Relaxed point defects in SrAuO2 (C2/m)

Each is one defect in a periodic cell, named by the atoms that it adds and removes. Nearby atoms may have rearranged, and its site needn't be the most stable one. Unless it was free, the lattice is the bulk crystal's, which may come from another functional.

One interstitial H atom (Au12HO24Sr12, charge -1), loosely relaxed in r2SCAN:
49
Lattice="3.5463 4.9273 7.2498 -3.5463 4.9273 -7.2498 -7.0854 0 7.2407" pbc="T T T"
Au -3.68 4.972 -5.47
O -5.357 4.969 -2.815
O -3.582 2.955 -1.79
Au -7.109 4.972 -1.792
Au -3.58 4.968 -1.79
O -3.582 6.983 -1.785
O -8.859 4.973 -0.767
O -1.905 4.969 -0.63
Sr -1.822 2.404 0.026
Sr -1.819 7.533 0.025
O -5.114 4.974 0.561
O -0.047 2.077 1.821
O -3.539 2.956 1.832
Au -6.661 4.967 1.81
Au -3.486 4.97 1.79
O -3.536 6.985 1.833
O -0.049 7.867 1.829
Au -0.044 4.971 1.892
H -9.025 4.96 2.592
O -1.809 4.966 2.925
O -8.169 4.958 3.15
Sr -5.35 2.539 3.649
Sr -1.797 2.476 3.627
Sr -5.349 7.39 3.647
Sr -1.797 7.462 3.629
Sr 1.73 2.529 3.657
Sr 1.727 7.394 3.654
O 1.839 4.962 4.353
O -5.453 4.96 4.626
Au 0.006 4.967 5.257
O -7.1 2.053 5.421
O -7.098 7.88 5.425
O -3.586 2.955 5.455
Au -3.599 4.969 5.453
O -3.595 6.983 5.458
Au -7.171 4.964 5.723
O -1.757 4.975 6.285
Sr -1.784 2.582 7.245
Sr -1.782 7.36 7.243
Sr -5.382 2.511 7.276
Sr -5.379 7.439 7.281
O 1.158 4.969 7.7
O -5.377 4.977 8.08
Au -0.346 4.969 8.989
O -3.62 2.944 9.089
Au -3.634 4.968 9.121
O -3.611 6.992 9.087
O -1.936 4.963 10.245
Au -3.537 4.967 12.7

One interstitial H atom (Au24HO48Sr24, charge +1), relaxed in r2SCAN:
97
Lattice="-7.0878 -9.8547 -0.006 7.0878 -9.8547 0.006 -7.0842 0 10.8641" pbc="T T T"
Sr -1.772 -17.227 0.001
Sr 1.772 -12.324 0.003
Sr 1.774 -7.396 0.002
Sr -1.775 -2.491 0.002
O -1.697 -9.857 0.741
O 1.754 -14.79 0.836
O 5.322 -9.857 0.85
O 1.756 -4.932 0.829
O -0.004 -17.694 1.837
Au -3.55 -14.789 1.816
Au -0.014 -14.779 1.82
O -3.56 -12.752 1.82
O 3.541 -12.76 1.824
O 0.005 -11.891 1.819
Au -7.129 -9.861 1.838
Au -3.399 -9.86 1.768
Au 0.034 -9.862 1.803
Au 3.557 -9.863 1.845
O 0.01 -7.832 1.82
O -3.559 -6.968 1.822
O 3.545 -6.961 1.821
Au -3.548 -4.931 1.813
Au -0.012 -4.941 1.814
O -0.011 -2.028 1.835
O -5.23 -9.875 2.729
O -1.774 -14.784 2.815
O 1.791 -9.867 2.826
O -1.772 -4.936 2.812
Sr -1.787 -17.244 3.642
Sr -5.358 -12.586 3.612
Sr -1.78 -12.332 3.641
Sr 1.768 -12.295 3.644
Sr -1.777 -7.388 3.638
Sr 1.773 -7.438 3.641
Sr -5.359 -7.122 3.614
Sr -1.787 -2.478 3.644
H -5.148 -9.85 3.709
O -8.861 -9.861 4.428
O -1.793 -9.859 4.43
O -5.334 -14.889 4.479
O -5.351 -4.835 4.514
O -3.572 -12.786 5.434
O -7.069 -11.889 5.414
O -0.015 -11.887 5.447
Au -7.081 -9.86 5.419
Au -3.554 -9.857 5.422
Au -0.013 -9.859 5.439
O -7.067 -7.832 5.408
O -0.012 -7.832 5.447
O -3.566 -6.933 5.434
Au -3.543 -0.009 5.431
O -3.532 -16.846 5.464
Au -3.551 -14.821 5.467
Au -0.014 -4.963 5.472
Au -7.118 -4.905 5.505
Au -3.55 -4.899 5.473
O -3.532 -2.875 5.465
O -5.305 -9.859 6.423
O 1.773 -9.861 6.425
O -1.794 -14.794 6.488
O -1.773 -4.923 6.459
Sr -5.316 -17.263 7.256
Sr -8.854 -12.311 7.26
Sr -5.318 -12.33 7.257
Sr -1.779 -12.324 7.263
Sr -8.856 -7.415 7.259
Sr -5.317 -7.388 7.253
Sr -1.774 -7.385 7.263
Sr -5.319 -2.458 7.254
O -5.32 -14.793 8.066
O -8.875 -9.862 8.076
O -1.778 -9.855 8.058
O -5.318 -4.927 8.067
O -7.091 -17.687 9.065
Au -7.082 -14.79 9.061
Au -3.54 -14.788 9.063
O -10.628 -12.757 9.059
O -3.543 -12.759 9.065
O -7.082 -11.888 9.061
Au -10.638 -9.861 9.085
Au -7.084 -9.86 9.064
Au -3.534 -9.858 9.067
Au -0.002 -9.859 9.071
O -7.081 -7.831 9.059
O -10.626 -6.962 9.06
O -3.541 -6.959 9.063
Au -7.083 -4.93 9.061
Au -3.54 -4.93 9.066
O -7.096 -2.032 9.065
O -8.846 -14.789 10.059
O -12.406 -9.861 10.088
O -5.299 -9.86 10.057
O -8.848 -4.927 10.058
Sr -5.315 -17.235 10.849
Sr -5.318 -2.486 10.85
Sr -8.848 -12.348 10.858
Sr -8.845 -7.367 10.859

One interstitial H atom (Au24HO48Sr24, atomic moments summing to 0.9 μB), relaxed in r2SCAN:
97
Lattice="-7.0878 -9.8547 -0.006 7.0878 -9.8547 0.006 -7.0842 0 10.8641" pbc="T T T"
Sr -1.773 -17.249 0.009
Sr -5.32 -12.286 0.01
Sr -5.322 -7.417 0.01
Sr -1.771 -2.461 0.009
O -1.607 -9.853 0.61
O 4.969 -9.855 0.612
O 1.756 -14.792 0.833
O 1.765 -4.917 0.817
O -0.027 -17.667 1.807
Au -3.548 -14.771 1.818
Au -0.01 -14.768 1.832
O 3.54 -12.766 1.825
O -3.548 -12.738 1.817
O 0.014 -11.884 1.818
Au -7.214 -9.855 1.769
Au -3.219 -9.854 1.785
Au 0.034 -9.854 1.809
Au 3.375 -9.855 1.808
O 0.015 -7.825 1.82
O -3.547 -6.971 1.817
O 3.54 -6.943 1.824
Au -3.545 -4.938 1.816
Au -0.003 -4.94 1.81
O -0.027 -2.043 1.809
O -1.776 -14.766 2.831
O -1.765 -4.944 2.814
O -4.846 -9.857 3.001
O 1.71 -9.856 2.956
Sr -1.783 -17.267 3.611
Sr -5.367 -12.437 3.585
Sr -1.775 -12.302 3.645
Sr 1.767 -12.328 3.64
Sr -1.772 -7.403 3.645
Sr 1.768 -7.384 3.641
Sr -5.367 -7.275 3.583
Sr -1.781 -2.447 3.612
H -4.453 -9.855 3.916
O -8.845 -9.857 4.417
O -5.334 -14.806 4.456
O -5.333 -4.906 4.454
O -1.812 -9.853 4.604
O -3.539 -16.812 5.446
Au -3.546 -14.785 5.438
O -3.557 -12.75 5.42
O -7.077 -11.886 5.423
Au -10.603 -9.856 5.421
Au -7.08 -9.856 5.437
O -7.078 -7.826 5.422
O -3.556 -6.961 5.419
Au -3.548 -4.926 5.441
O -3.539 -2.899 5.444
Au -0.013 -14.774 5.452
O 0.008 -11.886 5.467
Au 0.013 -9.854 5.491
O 0.009 -7.824 5.468
Au -0.013 -4.937 5.452
Au -3.519 -9.854 5.696
O -1.775 -14.781 6.443
O 1.817 -9.855 6.439
O -1.775 -4.93 6.442
O -5.359 -9.855 6.546
Sr -8.852 -12.311 7.242
Sr -5.32 -12.343 7.248
Sr -8.851 -7.399 7.242
Sr -5.321 -7.367 7.248
Sr -5.3 -17.262 7.262
Sr -1.76 -12.336 7.269
Sr -1.761 -7.375 7.268
Sr -5.3 -2.448 7.262
O -8.856 -9.855 8.033
O -1.74 -9.855 8.048
O -5.316 -14.798 8.064
O -5.314 -4.912 8.06
O -7.079 -11.889 9.047
Au -10.61 -9.854 9.045
Au -7.073 -9.856 9.033
Au -3.525 -9.856 9.02
O -7.078 -7.821 9.047
O -7.075 -17.68 9.063
Au -7.079 -14.793 9.058
Au -3.538 -14.786 9.063
O -3.544 -12.758 9.057
O -10.619 -12.75 9.064
Au 0.023 -9.854 9.071
O -10.618 -6.96 9.064
O -3.543 -6.952 9.056
Au -7.077 -4.917 9.055
Au -3.539 -4.923 9.064
O -7.073 -2.028 9.064
O -5.289 -9.857 10.021
O -8.843 -4.913 10.048
O -8.844 -14.795 10.052
O -12.365 -9.852 10.058
Sr -8.834 -12.36 10.86
Sr -5.305 -12.32 10.861
Sr -5.304 -7.394 10.86
Sr -8.833 -7.347 10.86

One interstitial Li atom (Au12LiO24Sr12, charge -1), relaxed in r2SCAN:
49
Lattice="3.5463 4.9273 7.2498 -3.5463 4.9273 -7.2498 -7.0854 0 7.2407" pbc="T T T"
Au -3.528 4.901 -5.477
O -5.392 4.766 -2.742
O -3.668 6.909 -1.869
O -3.558 2.856 -1.78
Au -3.627 4.878 -1.755
Au -7.111 4.923 -1.652
O -8.872 4.967 -0.63
O -1.919 4.961 -0.645
Sr -1.731 2.477 -0.028
Sr -5.298 7.386 0.029
Sr -1.81 7.435 0.014
O -5.098 4.845 0.654
Au -6.956 4.884 1.517
O 0.054 1.987 1.747
O -3.508 2.827 1.773
O -0.055 7.815 1.84
Au -3.491 4.831 1.878
O -3.5 6.848 1.861
Au -0.04 4.865 2.036
O -8.749 4.89 2.54
O -1.79 4.761 3.085
Sr -1.847 2.027 3.458
Sr -8.821 2.536 3.601
Sr -5.301 2.583 3.624
Sr -8.857 7.314 3.595
Sr -5.374 7.277 3.649
Sr -1.816 7.348 3.666
O -6.015 4.905 3.937
Li -1.759 4.306 4.967
O -3.392 3.043 5.349
Au -7.454 4.94 5.293
O -6.982 2.041 5.432
Au 0.586 4.921 5.452
Au -3.848 5.055 5.515
O -3.662 7.075 5.496
O -7.053 7.857 5.488
O -1.015 4.787 6.622
Sr -5.25 2.527 7.214
Sr -1.744 7.124 7.247
Sr -5.322 7.405 7.308
O -5.432 4.934 8.157
O 1.694 4.954 8.224
O -3.579 2.89 9.072
Au -3.584 4.906 9.072
O -3.541 6.92 9.093
Au -0.088 4.843 9.214
O -1.867 4.884 10.158
O -4.97 4.955 11.4
Au -3.399 4.948 12.665

One interstitial Li atom (Au12LiO24Sr12, charge -3), relaxed in r2SCAN:
49
Lattice="3.5463 4.9273 7.2498 -3.5463 4.9273 -7.2498 -7.0854 0 7.2407" pbc="T T T"
Au -3.567 4.93 -5.433
O -5.234 4.726 -3.044
Au -7.066 4.893 -2.089
O -3.745 6.978 -1.889
O -3.5 2.907 -1.838
Au -3.638 4.928 -1.82
O -8.754 4.968 -0.914
O -1.99 5.09 -0.596
Sr -1.725 2.637 -0.002
Sr -1.884 7.56 0.047
Sr -5.346 7.122 0.089
O -5.821 4.727 0.152
Au -7.309 4.865 1.469
O 0.059 2.01 1.718
O -3.545 2.88 1.697
Au -3.549 4.92 1.838
O -0.068 7.825 1.813
O -3.532 6.96 1.855
Au 0.234 4.832 2.039
O -8.876 4.963 2.777
Sr -1.872 2.154 3.383
Sr -5.293 2.71 3.542
O -1.129 4.592 3.477
Sr 1.726 2.502 3.63
Sr -8.805 2.574 3.58
Sr -1.753 7.067 3.638
Sr -5.349 7.29 3.62
O -6.059 4.969 4.034
O 2.006 5.073 4.253
Li -1.493 4.032 5.218
O -6.951 2.116 5.377
O -3.358 2.979 5.381
Au -7.503 5.038 5.369
Au -3.671 5.002 5.42
O -3.624 7.025 5.447
O -7.086 7.922 5.436
Au 0.602 5.066 5.7
O -0.989 4.739 6.885
Sr -5.224 2.487 7.154
Sr -1.745 7.223 7.214
Sr -5.332 7.413 7.209
O -5.345 4.949 7.912
O 1.679 5.037 8.265
Au -3.574 4.921 8.997
O -3.542 6.934 9.03
O -3.591 2.899 9.063
Au -0.111 4.9 9.303
O -1.953 4.921 10.197
Au -3.403 5.017 12.602

One interstitial Li atom (Au12LiO24Sr12, charge -2, atomic moments summing to 0.9 μB), relaxed in r2SCAN:
49
Lattice="3.5463 4.9273 7.2498 -3.5463 4.9273 -7.2498 -7.0854 0 7.2407" pbc="T T T"
Au -3.555 4.898 -5.45
Sr -1.785 7.344 -3.631
O -5.331 4.752 -2.868
O -3.678 6.919 -1.875
O -3.543 2.86 -1.806
Au -7.083 4.914 -1.819
Au -3.629 4.883 -1.784
O -8.811 4.964 -0.728
O -1.95 4.982 -0.62
Sr -1.74 2.518 -0.001
Sr -1.833 7.447 0.038
Sr -5.305 7.302 0.055
O -5.395 4.803 0.453
Au -7.106 4.876 1.508
O 0.051 1.981 1.738
O -3.533 2.802 1.74
Au -3.537 4.847 1.85
O -3.529 6.903 1.846
O -0.063 7.808 1.836
Au 0.105 4.843 2.063
O -8.814 4.903 2.647
O -1.489 4.7 3.276
Sr -1.859 2.101 3.439
Sr -8.823 2.525 3.606
Sr -5.295 2.627 3.589
Sr -1.812 7.234 3.647
Sr -5.364 7.27 3.63
O -6.036 4.923 3.984
Li -1.677 4.258 5.086
Au -7.478 4.959 5.329
O -6.971 2.056 5.416
O -3.39 3.029 5.372
Au -3.803 5.045 5.473
O -3.663 7.067 5.48
O -7.057 7.865 5.477
Au 0.603 4.948 5.581
O -1.004 4.774 6.753
Sr -5.241 2.509 7.192
Sr -1.742 7.165 7.239
Sr -5.326 7.406 7.28
O -5.369 4.936 8.064
O 1.684 4.962 8.241
O -3.578 2.894 9.074
Au -3.565 4.91 9.053
O -3.538 6.921 9.082
Au -0.095 4.856 9.266
O -1.894 4.896 10.199
O -5.012 4.972 11.453
Au -3.393 4.96 12.653

One interstitial Li atom (Au12LiO24Sr12, atomic moments summing to 0.9 μB), loosely relaxed in r2SCAN:
49
Lattice="3.5463 4.9273 7.2498 -3.5463 4.9273 -7.2498 -7.0854 0 7.2407" pbc="T T T"
Au -3.513 4.893 -5.454
Sr -1.793 7.366 -3.633
O -5.413 4.762 -2.638
O -3.666 6.915 -1.86
O -3.538 2.875 -1.774
Au -3.601 4.888 -1.748
Au -7.118 4.907 -1.543
O -1.826 4.968 -0.743
O -8.88 4.953 -0.554
Sr -1.723 2.496 -0.018
Sr -5.299 7.393 0.02
Sr -1.799 7.419 0.018
O -5.138 4.861 0.723
Au -6.959 4.889 1.64
O 0.065 1.978 1.758
O -3.509 2.831 1.775
Au -3.483 4.836 1.876
O -3.498 6.853 1.86
O -0.047 7.81 1.853
Au -0.036 4.862 2.022
O -8.756 4.889 2.632
O -1.782 4.76 3.063
Sr -1.838 1.99 3.451
Sr -8.84 2.486 3.611
Sr -5.292 2.471 3.603
Sr -5.355 7.393 3.627
Sr -1.805 7.358 3.661
O -5.938 4.919 3.807
Li -1.772 4.282 4.921
Au -7.387 4.944 5.182
O -3.424 3.024 5.303
O -6.977 2.034 5.442
Au -3.9 5.021 5.429
Au 0.534 4.94 5.496
O -3.704 7.031 5.457
O -7.052 7.851 5.498
O -1.124 4.845 6.606
Sr -5.266 2.536 7.219
Sr -1.751 7.186 7.232
Sr -5.346 7.358 7.303
O -5.426 4.925 8.149
O 1.729 4.95 8.205
O -3.577 2.895 9.06
Au -3.584 4.912 9.055
O -3.549 6.927 9.073
Au -0.065 4.847 9.165
O -1.847 4.904 10.107
O -4.986 4.943 11.476
Au -3.401 4.941 12.71

One interstitial Zn atom (Au12O24Sr12Zn, charge +2), relaxed in r2SCAN:
49
Lattice="3.5463 4.9273 7.2498 -3.5463 4.9273 -7.2498 -7.0854 0 7.2407" pbc="T T T"
Au -3.475 4.877 -5.535
O -5.482 4.648 -2.684
O -3.846 7.057 -2.042
Au -3.661 4.981 -1.872
O -3.485 3.001 -1.787
Au -7.182 4.887 -1.632
O -1.852 5.168 -0.973
O -8.906 4.963 -0.632
Sr -1.665 2.744 -0.062
Sr -5.342 2.52 0.019
Sr -1.783 7.457 0.028
Sr -5.335 7.227 0.173
O -5.225 4.883 0.921
O 0.1 1.959 1.695
O -3.555 2.809 1.783
O -0.05 7.799 1.824
Au -3.499 4.802 1.947
Au -7.027 4.898 1.872
O -3.476 6.817 1.941
Au 0.018 4.825 1.976
O -8.835 4.897 2.772
O -1.722 4.638 3.032
Sr -1.913 1.63 3.11
Sr -5.305 2.429 3.621
Sr -8.818 2.491 3.597
Sr 1.746 2.471 3.626
Sr -1.73 7.244 3.674
Sr -5.341 7.44 3.688
O -5.327 4.916 4.463
O 1.845 5.003 4.493
Zn -1.493 3.695 4.778
O -3.303 2.986 5.305
O -7.025 2.071 5.439
Au -7.137 5.018 5.353
Au -3.603 5.006 5.507
O -3.623 6.99 5.5
O -7.109 7.9 5.495
Au 0.231 5.159 5.67
O -1.724 4.976 6.481
Sr -5.27 2.515 7.215
Sr -5.355 7.36 7.3
O 1.785 5.024 8
O -5.388 4.935 8.118
Au -0.083 4.782 8.829
O -3.575 2.897 9.063
Au -3.574 4.91 9.052
O -3.531 6.919 9.064
O -1.759 4.87 9.937
Au -3.502 4.982 12.744

One interstitial Zn atom (Au12O24Sr12Zn), loosely relaxed in r2SCAN:
49
Lattice="3.5463 4.9273 7.2498 -3.5463 4.9273 -7.2498 -7.0854 0 7.2407" pbc="T T T"
Au -3.531 4.907 -5.504
O -5.422 4.796 -2.684
O -3.657 6.914 -1.873
O -3.572 2.854 -1.802
Au -3.626 4.883 -1.757
Au -7.14 4.963 -1.602
O -1.908 4.95 -0.672
O -8.907 5.003 -0.608
Sr -1.731 2.493 -0.051
Sr -5.301 7.297 0.039
Sr -1.795 7.406 -0.009
O -5.118 4.822 0.682
Au -6.977 4.885 1.548
O 0.06 1.995 1.716
O -3.492 2.835 1.761
O -3.523 6.849 1.838
O -0.063 7.825 1.828
Au -3.498 4.836 1.869
Au 0.018 4.891 1.972
O -8.77 4.898 2.551
O -1.746 4.809 3.035
Sr -1.829 1.966 3.398
Sr -8.826 2.546 3.585
Sr -5.308 2.561 3.583
Sr -8.85 7.304 3.571
Sr -5.396 7.347 3.623
Sr -1.842 7.469 3.606
O -5.96 4.926 3.958
Zn -1.79 4.436 4.953
O -3.333 3.101 5.258
Au -7.431 4.948 5.285
O -6.981 2.056 5.4
Au 0.639 4.912 5.443
Au -3.999 5.135 5.446
O -3.672 7.15 5.466
O -7.057 7.878 5.477
O -0.971 4.782 6.659
Sr -5.272 2.548 7.201
Sr -1.763 7.204 7.227
Sr -5.332 7.453 7.304
O -5.391 4.962 8.081
O 1.693 4.951 8.183
O -3.574 2.91 9.026
Au -3.567 4.927 9.032
O -3.534 6.938 9.067
Au -0.084 4.849 9.181
O -1.857 4.909 10.128
O -4.956 4.955 11.364
Au -3.401 4.967 12.65

One interstitial Zn atom (Au12O24Sr12Zn, charge -2), relaxed in r2SCAN:
49
Lattice="3.5463 4.9273 7.2498 -3.5463 4.9273 -7.2498 -7.0854 0 7.2407" pbc="T T T"
Au -3.692 4.826 -5.431
O -2.194 4.761 -4.08
O -5.221 4.865 -2.848
Au -7.026 4.793 -1.935
Au -3.512 4.892 -1.715
O -8.734 4.768 -0.821
O -1.658 4.893 -0.81
Sr -5.163 7.348 -0.06
Sr -1.711 7.301 -0.063
Sr -1.688 2.487 -0.002
Sr -5.401 3.356 0.328
O -6.265 5.449 0.693
O -0.02 1.915 1.817
O -3.455 2.949 1.834
Au -3.336 4.976 1.828
O -3.37 6.999 1.781
O -0.05 7.74 1.756
Au 0.368 4.845 1.882
Au -7.677 4.963 1.957
O -1.007 4.865 3.356
Sr -5.266 7.242 3.431
Sr -5.228 2.273 3.581
Sr -1.722 2.43 3.614
Sr -8.754 7.263 3.6
Sr -1.709 7.32 3.635
O -5.418 4.764 4.093
Zn 0.357 4.595 4.749
Au -7.098 4.815 5.246
O -3.598 2.741 5.338
Au -3.776 4.754 5.318
O -3.705 6.765 5.292
O 0.359 7.036 5.331
O -6.91 1.899 5.435
O 0.129 2.803 5.359
O -6.964 7.719 5.359
Au -0.95 5.884 6.288
O -2.402 4.654 6.74
Sr -5.138 2.275 7.244
Sr -5.259 7.266 7.153
O 1.782 4.887 7.833
O -5.163 4.862 7.854
Au 0.046 4.904 8.92
O -3.486 2.959 9.039
Au -3.445 4.95 8.998
O -3.425 7.014 8.971
O -1.673 4.851 10.02
Sr -5.167 7.264 10.81
O -4.943 4.834 11.418
Au -3.357 4.807 12.619

One interstitial Zn atom (Au12O24Sr12Zn, charge -1, atomic moments summing to 0.9 μB), loosely relaxed in r2SCAN:
49
Lattice="3.5463 4.9273 7.2498 -3.5463 4.9273 -7.2498 -7.0854 0 7.2407" pbc="T T T"
Au -3.558 4.91 -5.47
O -5.364 4.776 -2.825
O -3.679 6.931 -1.896
O -3.555 2.863 -1.828
Au -3.63 4.892 -1.799
Au -7.11 4.955 -1.777
O -8.836 4.996 -0.699
O -1.939 4.988 -0.665
Sr -1.734 2.56 -0.025
Sr -1.823 7.42 0.019
Sr -5.311 7.222 0.057
O -5.421 4.778 0.473
Au -7.126 4.878 1.536
O 0.057 1.993 1.708
O -3.535 2.808 1.712
Au -3.566 4.848 1.816
O -3.549 6.9 1.814
O -0.07 7.823 1.825
Au 0.151 4.868 2.02
O -8.832 4.918 2.657
O -1.495 4.726 3.194
Sr -1.854 2.036 3.365
Sr -8.822 2.541 3.588
Sr -5.299 2.604 3.554
Sr -8.866 7.347 3.59
Sr -5.388 7.33 3.603
Sr -1.842 7.352 3.592
O -5.965 4.938 4.008
Zn -1.694 4.386 5.058
O -3.332 3.09 5.301
Au -7.449 4.971 5.31
O -6.964 2.073 5.395
Au -3.929 5.121 5.408
O -3.68 7.14 5.449
O -7.061 7.888 5.467
Au 0.687 4.952 5.593
O -0.946 4.753 6.79
Sr -5.254 2.527 7.183
Sr -1.755 7.214 7.22
Sr -5.336 7.448 7.276
O -5.339 4.96 8.013
O 1.679 4.968 8.218
O -3.574 2.912 9.035
Au -3.553 4.927 9.023
O -3.532 6.935 9.057
Au -0.091 4.855 9.253
O -1.888 4.916 10.177
O -4.989 4.984 11.42
Au -3.383 4.98 12.641

One interstitial Zn atom (Au12O24Sr12Zn, charge +1, atomic moments summing to 0.9 μB), loosely relaxed in r2SCAN:
49
Lattice="3.5463 4.9273 7.2498 -3.5463 4.9273 -7.2498 -7.0854 0 7.2407" pbc="T T T"
Au -3.517 4.905 -5.49
Sr -1.79 7.366 -3.657
O -5.444 4.789 -2.559
O -3.66 6.923 -1.87
O -3.544 2.875 -1.793
Au -3.597 4.895 -1.743
Au -7.145 4.936 -1.467
O -1.802 4.97 -0.78
O -8.921 4.981 -0.52
Sr -1.713 2.528 -0.037
Sr -5.285 7.313 0.043
Sr -1.787 7.397 0.001
O -5.131 4.836 0.724
Au -6.969 4.893 1.623
O 0.061 1.991 1.735
O -3.493 2.84 1.772
O -3.519 6.853 1.848
O -0.058 7.826 1.84
Au -3.487 4.842 1.871
Au 0.019 4.89 1.98
O -8.768 4.905 2.602
O -1.745 4.815 3.029
Sr -1.831 1.916 3.4
Sr -8.843 2.506 3.589
Sr -5.303 2.468 3.573
Sr -5.389 7.437 3.609
Sr -1.834 7.487 3.613
O -5.976 4.933 3.702
Zn -1.797 4.399 4.919
Au -7.383 4.955 5.124
O -3.381 3.092 5.231
O -6.971 2.053 5.422
Au -4.035 5.098 5.395
O -3.728 7.097 5.437
Au 0.612 4.934 5.48
O -7.061 7.872 5.491
O -1.054 4.824 6.633
Sr -5.285 2.552 7.218
Sr -1.749 7.235 7.219
Sr -5.359 7.397 7.305
O -5.395 4.949 8.089
O 1.723 4.952 8.167
O -3.571 2.912 9.02
Au -3.568 4.931 9.017
O -3.537 6.946 9.046
Au -0.062 4.848 9.137
O -1.838 4.921 10.08
O -4.954 4.958 11.428
Au -3.396 4.96 12.694

One interstitial C atom (Au12CO24Sr12, charge +2), loosely relaxed in r2SCAN:
49
Lattice="3.5463 4.9273 7.2498 -3.5463 4.9273 -7.2498 -7.0854 0 7.2407" pbc="T T T"
C -4.403 5.235 -5.584
Au -2.643 4.322 -5.32
O -5.324 5.013 -2.961
Au -3.54 5.009 -2.017
O -3.548 2.985 -1.938
Au -7.052 4.953 -1.902
O -3.556 7.017 -1.926
O -1.701 5.034 -1.142
O -8.756 4.857 -0.82
Sr -1.881 2.849 -0.115
Sr -5.365 2.531 -0.006
Sr -1.754 7.242 -0.036
O -5.106 4.913 0.675
O -1.847 9.426 1.386
Au -6.86 5.18 1.574
O -0.797 1.541 1.749
O -3.544 2.931 1.831
Au -3.46 4.946 1.811
O -3.496 6.963 1.763
O 0.081 7.431 1.774
Au -0.009 4.799 1.856
O -8.63 5.917 2.134
O -1.724 4.95 2.898
Sr -5.41 2.613 3.643
Sr -5.272 7.519 3.616
Sr -1.771 7.461 3.561
Sr 1.825 2.741 3.745
Sr -1.91 2.603 3.764
Sr 1.745 6.957 3.779
O -5.208 5.045 4.241
O 1.657 4.885 4.964
Au -7.039 4.986 5.092
Au -3.558 4.974 5.443
O -3.472 6.972 5.383
O -3.635 2.964 5.501
O -7.049 7.844 5.49
O -7.121 2.002 5.645
Au -0.111 4.973 5.921
O -1.959 4.965 6.706
Sr -5.29 7.143 7.102
Sr -5.26 2.412 7.294
Sr -1.749 2.5 7.262
O -5.379 4.819 8.045
O -3.47 3.077 9.108
Au -3.637 5.046 9.091
O -3.701 7.093 9.088
Au -0.234 4.983 9.257
O -1.973 5.146 10.196
Au -3.518 4.915 12.905

One interstitial C atom (Au12CO24Sr12, charge +4), loosely relaxed in r2SCAN:
49
Lattice="3.5463 4.9273 7.2498 -3.5463 4.9273 -7.2498 -7.0854 0 7.2407" pbc="T T T"
Au -3.564 4.918 -5.504
O -5.399 4.788 -2.752
O -3.482 2.489 -1.865
Au -3.62 4.709 -1.79
Au -7.144 4.894 -1.76
O -1.909 4.97 -0.791
O -8.847 4.949 -0.719
Sr -5.291 2.45 0.024
Sr -1.65 2.537 -0.05
Sr -1.817 7.414 0.033
Sr -5.438 6.56 0.366
O -5.406 4.44 1.416
O 0.089 1.995 1.706
O -0.076 7.842 1.785
O -3.402 2.726 1.854
Au 0.036 4.874 1.851
O -3.601 6.724 1.947
Au -3.477 4.71 2.059
Au -7.21 4.835 2.264
O -1.659 4.773 2.946
O -9.068 4.981 3.014
Sr -1.709 2.075 3.363
Sr -5.365 2.398 3.424
Sr -8.801 2.508 3.473
Sr -1.788 7.347 3.52
Sr -5.344 7.603 3.62
O 2.056 5.021 4.224
O -5.486 5.083 4.529
Au 0.371 5.27 5.186
O -6.933 2.07 5.326
Au -3.694 5.229 5.368
O -3.653 7.192 5.412
O -7.153 7.91 5.43
Au -7.217 5.01 5.53
O -2.907 3.207 5.573
O -0.699 2.902 5.743
C -1.705 3.668 5.753
O -1.599 4.971 5.95
Sr -5.324 2.51 7.182
Sr -5.421 7.378 7.247
O 1.839 4.951 7.833
O -5.34 4.898 7.999
Au 0.046 4.866 8.773
O -3.523 2.849 8.946
Au -3.515 4.88 8.886
O -3.533 6.878 8.905
O -1.691 4.94 9.792
Sr -5.22 2.536 10.719
Au -3.415 4.986 12.633

One interstitial C atom (Au12CO24Sr12), loosely relaxed in r2SCAN:
49
Lattice="3.5463 4.9273 7.2498 -3.5463 4.9273 -7.2498 -7.0854 0 7.2407" pbc="T T T"
Au -3.597 4.836 -5.564
Sr -1.77 2.547 -3.558
O -5.356 5.17 -2.854
Au -3.546 5.087 -1.907
Au -7.078 4.989 -1.809
O -3.889 2.744 -1.605
O -1.706 4.901 -0.98
O -8.826 4.913 -0.756
Sr -1.786 2.55 0.041
Sr -1.708 7.205 0.043
O -5.171 4.971 0.621
Au -6.979 4.862 1.473
O 0.047 1.925 1.752
Au -3.516 4.968 1.792
O -3.541 6.972 1.763
O -0.124 7.767 1.824
O -3.516 2.95 1.857
Au -0.032 4.932 1.894
O -8.778 4.622 2.391
O -1.796 5.046 2.885
Sr -8.7 6.79 3.446
Sr -1.753 2.584 3.591
Sr -5.293 7.325 3.642
Sr -5.287 2.349 3.66
Sr -1.887 7.613 3.662
O -5.291 4.842 4.24
O 1.996 4.185 4.338
C 0.833 4.1 4.97
O 0.347 2.921 5.152
Au -7.026 4.829 5.264
O -7.131 1.812 5.419
O -3.536 2.91 5.439
Au 0.027 5.744 5.421
Au -3.628 4.924 5.479
O -3.641 6.941 5.484
O -6.898 7.645 5.579
O -2.07 4.946 6.712
Sr -5.34 2.497 7.201
Sr -1.764 2.59 7.244
Sr -5.27 7.348 7.381
Sr -1.904 7.324 7.397
O 1.682 4.913 8.035
O -5.37 4.869 8.123
O -3.536 2.809 9.036
Au -3.591 4.835 9.14
Au -0.058 4.907 9.066
O -3.63 6.844 9.268
O -1.797 4.84 10.114
Au -3.426 4.719 12.717
